Relaxed surfaces of V2Mo2C3 (C2/m)

Miller indices refer to the conventional cell with roughly a = 9.8 Å, b = 3.0 Å, c = 5.2 Å, beta = 99.3°. A slab's termination, or an adsorbate's site, needn't be the most stable one. Unless it was free, the lattice is the bulk crystal's, which may come from another functional.

A (31-1) slab (12 C, 8 Mo and 8 V atoms), relaxed in RPBE:
28
Lattice="6.0216 0 0 2.9378 5.9825 0 0 0 20.9988" pbc="T T F"
C 6.022 0.012 7.201
C 2.939 2.915 7.223
C 6.014 3.056 7.215
Mo 4.35 4.418 7.44
Mo 4.573 1.532 7.466
V 1.394 1.601 7.485
V 7.582 4.417 7.456
Mo 5.971 3.019 9.404
C 4.427 4.533 9.447
C 7.507 4.488 9.403
V 0.06 0.04 9.451
Mo 3.016 0.029 9.492
C 1.492 1.527 9.45
V 2.94 3.029 9.48
V 1.545 1.54 11.519
C 2.993 3.043 11.548
V 4.426 4.53 11.548
Mo 7.491 4.54 11.507
C 0.059 0.036 11.552
C 3 0.081 11.596
Mo 4.536 1.55 11.595
V 2.925 0.153 13.543
V 3.091 2.968 13.514
Mo 5.934 3.038 13.532
Mo 0.136 0.152 13.558
C 4.493 1.513 13.784
C 1.547 1.655 13.776
C 4.485 4.558 13.798

A (31-1) slab with CO added as an adsorbate (13 C, 8 Mo, 1 O and 8 V atoms), relaxed in RPBE with the first 14 atoms held:
30
Lattice="6.0216 0 0 2.9378 5.9825 0 0 0 20.9988" pbc="T T F"
C 6.022 0.012 5.951
C 2.939 2.915 5.973
C 6.014 3.056 5.965
Mo 4.573 1.532 6.216
V 1.394 1.601 6.235
Mo 4.35 4.418 6.19
V 7.582 4.417 6.206
V 0.06 0.04 8.201
Mo 3.016 0.029 8.242
C 1.492 1.527 8.2
V 2.94 3.029 8.23
Mo 5.971 3.019 8.154
C 4.427 4.533 8.197
C 7.507 4.488 8.153
C 0.057 0.049 10.286
C 2.982 0.058 10.337
V 1.551 1.535 10.275
Mo 4.489 1.517 10.321
C 2.99 3.04 10.299
V 4.416 4.545 10.309
Mo 7.509 4.555 10.252
V 2.935 0.146 12.289
Mo 0.123 0.158 12.295
V 3.098 2.965 12.263
Mo 5.976 3.077 12.404
C 4.484 1.515 12.516
C 1.568 1.612 12.496
C 4.431 4.572 12.514
C 6.253 3.396 14.386
O 6.382 3.549 15.531
